Relaxed point defects in SrZnO2 (Pnma)

Each is one defect in a periodic cell, named by the atoms that it adds and removes. Nearby atoms may have rearranged, and its site needn't be the most stable one. Unless it was free, the lattice is the bulk crystal's, which may come from another functional.

One Sr vacancy (O48Sr23Zn24, charge -1, atomic moments summing to 0.9 μB), relaxed in r2SCAN:
95
Lattice="-5.8179 -10.01 0 5.8179 -10.01 0 -5.8179 0 11.331" pbc="T T T"
O -1.32 -9.177 0.446
O 4.115 -9.177 0.411
O -1.391 -15.873 0.469
O -1.405 -12.502 0.471
O -1.405 -5.851 0.471
O -1.392 -2.481 0.469
Sr 1.192 -9.177 1.447
Zn -1.646 -17.575 1.509
Sr 1.149 -16.053 1.452
Zn -1.691 -14.193 1.475
Sr 1.132 -12.549 1.472
Sr -4.669 -12.311 1.451
Zn -1.719 -10.797 1.483
Zn 4.172 -10.788 1.509
Zn -1.719 -7.557 1.483
Sr 1.131 -5.805 1.471
Zn -1.691 -4.161 1.476
O -3.181 -14.17 2.73
O -3.181 -4.184 2.73
O -3.081 -10.924 2.839
O 2.641 -10.851 2.757
O 2.641 -7.502 2.758
O -3.081 -7.429 2.838
O -0.272 -14.186 2.902
O -0.24 -10.832 2.899
O -0.239 -7.521 2.898
O -0.272 -4.168 2.902
O -0.345 -17.445 2.999
O -6.164 -10.92 2.998
Zn 1.214 -14.235 4.146
Zn -4.603 -14.129 4.146
Zn -4.588 -10.772 4.085
Zn -4.587 -7.582 4.085
Sr -1.745 -19.188 4.211
Sr -1.799 -15.836 4.187
Sr -1.738 -12.519 4.179
Zn 1.221 -10.844 4.183
Sr -1.773 -9.176 4.174
Zn 1.221 -7.51 4.183
Sr -1.738 -5.836 4.18
Sr -1.8 -2.516 4.187
O -4.324 -15.832 5.18
O -4.306 -12.488 5.185
O 1.494 -12.532 5.18
O -4.305 -9.177 5.199
O 1.512 -9.176 5.214
O -4.306 -5.866 5.186
O -1.532 -14.183 6.128
O -1.512 -10.843 6.127
O -1.512 -7.51 6.128
O -1.532 -4.168 6.128
O -7.377 -10.838 6.159
O -7.377 -7.515 6.159
Sr -4.032 -14.172 7.118
Zn -7.019 -12.513 7.144
Zn -1.204 -12.512 7.14
Sr -4.039 -10.84 7.122
Sr -4.039 -7.514 7.123
Zn -7.02 -5.839 7.143
Zn -1.204 -5.84 7.14
Sr -4.033 -4.182 7.118
Sr -4.045 -17.527 7.207
Zn -7.058 -9.177 7.188
Zn -1.192 -9.176 7.155
Sr -4.045 -0.827 7.206
O -5.535 -15.811 8.377
O -5.529 -12.511 8.389
O -5.54 -9.177 8.396
O 0.277 -9.177 8.427
O -5.529 -5.843 8.388
O -5.534 -2.543 8.378
O -2.615 -15.816 8.574
O -8.433 -12.548 8.574
O -2.616 -12.503 8.585
O -8.465 -9.177 8.644
O -2.639 -9.177 8.563
O -2.617 -5.849 8.585
Zn -4.103 -15.785 9.817
Sr -6.929 -14.185 9.843
Zn -4.108 -12.501 9.83
Sr -6.944 -10.85 9.848
Zn -4.099 -9.176 9.843
Sr -6.943 -7.504 9.849
Zn -4.108 -5.853 9.83
Sr -6.928 -4.168 9.842
Zn -4.103 -2.569 9.818
Sr -1.107 -10.832 9.856
Sr -1.108 -7.522 9.855
Zn -9.924 -9.177 10.033
O -4.434 -17.442 10.754
O -10.252 -10.922 10.754
O -4.463 -10.852 10.841
O -4.463 -7.502 10.842
O -4.438 -14.16 10.857
O -4.439 -4.194 10.857

One Sr vacancy (O48Sr23Zn24), loosely relaxed in r2SCAN:
95
Lattice="-5.8179 -10.01 0 5.8179 -10.01 0 -5.8179 0 11.331" pbc="T T T"
O -1.19 -9.176 0.359
O 4.068 -9.176 0.421
O -1.37 -15.854 0.499
O -1.468 -12.441 0.52
O -1.467 -5.911 0.519
O -1.37 -2.497 0.5
Sr 1.071 -16.073 1.427
Sr -4.747 -12.289 1.426
Zn -1.669 -10.709 1.445
Sr 1.238 -9.176 1.431
Zn -1.668 -7.642 1.445
Zn -1.663 -17.578 1.514
Zn -1.712 -14.169 1.483
Sr 1.114 -12.568 1.487
Zn 4.155 -10.785 1.514
Sr 1.114 -5.784 1.486
Zn -1.711 -4.183 1.483
O -3.203 -9.943 2.618
O -3.202 -8.409 2.618
O -3.198 -14.02 2.714
O 2.607 -10.884 2.749
O 2.607 -7.468 2.748
O -3.198 -4.332 2.713
O -0.292 -14.203 2.921
O -0.339 -10.863 2.935
O -0.339 -7.489 2.936
O -0.292 -4.15 2.92
O -0.345 -17.452 3.012
O -6.163 -10.912 3.013
Zn -4.597 -14.068 4.131
Zn -4.67 -7.68 4.149
Zn -4.596 -4.284 4.131
Sr -1.837 -19.186 4.191
Sr -1.834 -15.841 4.165
Sr -1.671 -12.549 4.239
Zn 1.206 -10.884 4.169
Zn -4.673 -10.674 4.153
Zn 1.207 -7.469 4.169
Sr -1.673 -5.802 4.239
Sr -1.836 -2.513 4.165
Sr -1.534 -9.178 4.363
O -4.163 -12.379 5.074
O -4.163 -5.974 5.072
O -4.347 -15.785 5.159
O 1.47 -12.577 5.159
O 1.408 -9.176 5.177
O -4.25 -9.176 5.295
O -1.511 -14.187 6.113
O -7.393 -10.84 6.127
O -7.394 -7.512 6.127
O -1.511 -4.166 6.113
O -1.45 -10.856 6.19
O -1.45 -7.498 6.189
Sr -4.029 -14.167 7.113
Zn -7.021 -12.503 7.134
Zn -7.022 -5.85 7.135
Sr -4.028 -4.185 7.113
Sr -4.067 -17.528 7.213
Zn -1.193 -12.54 7.181
Sr -3.998 -10.842 7.164
Zn -7.051 -9.176 7.168
Zn -1.186 -9.177 7.244
Sr -4 -7.511 7.163
Zn -1.194 -5.814 7.181
Sr -4.067 -0.826 7.212
O -5.518 -15.786 8.391
O -5.516 -12.514 8.368
O -5.534 -9.177 8.389
O -5.516 -5.838 8.367
O -5.518 -2.566 8.391
O 0.293 -9.177 8.474
O -2.614 -15.8 8.556
O -8.432 -12.562 8.555
O -2.608 -12.527 8.607
O -8.463 -9.176 8.62
O -2.634 -9.177 8.601
O -2.608 -5.826 8.607
Zn -4.089 -15.784 9.822
Zn -4.108 -12.516 9.843
Sr -6.939 -10.853 9.818
Sr -6.938 -7.499 9.817
Zn -4.108 -5.837 9.842
Zn -4.088 -2.569 9.822
Sr -6.923 -14.174 9.857
Sr -1.1 -10.844 9.893
Zn -4.113 -9.176 9.861
Sr -1.101 -7.509 9.893
Sr -6.921 -4.178 9.858
Zn -9.911 -9.176 10.042
O -4.427 -17.435 10.769
O -10.244 -10.927 10.769
O -4.456 -10.868 10.849
O -4.456 -7.484 10.85
O -4.465 -14.166 10.881
O -4.463 -4.187 10.882

One Sr vacancy (O48Sr23Zn24, charge +2), loosely relaxed in r2SCAN:
95
Lattice="-5.8179 -10.01 0 5.8179 -10.01 0 -5.8179 0 11.331" pbc="T T T"
O -1.422 -15.843 0.439
O -1.313 -9.175 0.426
O 4.023 -9.202 0.369
O -1.388 -12.479 0.489
O -1.408 -5.833 0.461
O -1.362 -2.482 0.489
Zn -1.936 -17.538 1.307
Zn -1.485 -7.522 1.325
Sr 1.049 -16.018 1.399
Zn -1.728 -14.156 1.459
Sr 1.125 -12.573 1.47
Sr -4.651 -12.231 1.46
Zn -1.716 -10.784 1.501
Zn 4.168 -10.793 1.502
Sr 1.179 -9.232 1.457
Sr 1.107 -5.722 1.486
Zn -1.707 -4.136 1.496
O -3.213 -14.112 2.718
O 2.626 -10.893 2.748
O 2.532 -7.471 2.726
O -3.212 -4.345 2.715
O -0.541 -17.436 2.81
O -0.302 -14.229 2.904
O -3.075 -10.823 2.864
O -0.251 -10.83 2.918
O -4.982 -7.986 2.872
O -0.318 -4.184 2.94
O -6.18 -10.901 3.016
O -0.5 -7.51 2.978
Sr -1.864 -19.208 4.127
Sr -1.928 -15.791 4.136
Zn 1.192 -14.244 4.147
Zn -4.604 -10.654 4.095
Zn -4.64 -14.066 4.151
Sr -1.759 -12.506 4.174
Zn 1.208 -10.879 4.191
Zn 1.117 -7.496 4.164
Sr -1.789 -2.515 4.195
Sr -1.76 -9.222 4.299
Sr -1.763 -5.795 4.282
Zn -5.033 -7.537 4.779
O -4.338 -15.825 5.142
O 1.522 -12.556 5.164
O -4.291 -12.448 5.17
O 1.509 -9.164 5.168
O -4.221 -5.847 5.237
O -4.164 -9.187 5.346
O -6.826 -7.514 5.936
O -1.492 -14.193 6.091
O -7.333 -10.825 6.121
O -1.474 -4.162 6.148
O -1.42 -10.859 6.163
O -1.417 -7.509 6.201
Sr -3.992 -14.168 7.097
Zn -6.974 -12.488 7.139
Zn -6.91 -9.195 7.124
Zn -6.882 -5.819 7.09
Sr -3.971 -4.17 7.137
Sr -4.082 -17.523 7.18
Zn -1.158 -12.548 7.15
Sr -3.972 -10.868 7.158
Zn -1.133 -9.207 7.205
Zn -1.147 -5.811 7.184
Sr -3.995 -0.827 7.185
Sr -3.86 -7.52 7.336
O -5.468 -15.808 8.394
O -5.496 -12.51 8.392
O -5.47 -9.178 8.436
O 0.35 -9.18 8.45
O -5.46 -5.833 8.417
O -5.491 -2.545 8.389
O -2.545 -15.864 8.458
O -8.388 -9.128 8.524
O -8.387 -12.529 8.561
O -2.573 -12.533 8.592
O -2.558 -9.202 8.621
O -2.546 -5.83 8.638
Zn -3.993 -15.775 9.779
Sr -6.877 -14.166 9.848
Zn -4.075 -12.51 9.831
Sr -6.892 -7.5 9.754
Sr -0.998 -7.521 9.842
Zn -4.049 -2.566 9.817
Sr -1.045 -10.852 9.874
Sr -6.912 -10.843 9.851
Zn -4.018 -9.201 9.917
Zn -4.045 -5.83 9.889
Sr -6.888 -4.171 9.851
Zn -9.822 -9.155 9.996
O -4.314 -17.427 10.726
O -10.13 -10.894 10.718
O -4.38 -14.181 10.843
O -4.445 -10.88 10.858
O -4.415 -7.494 10.886
O -4.398 -4.165 10.874
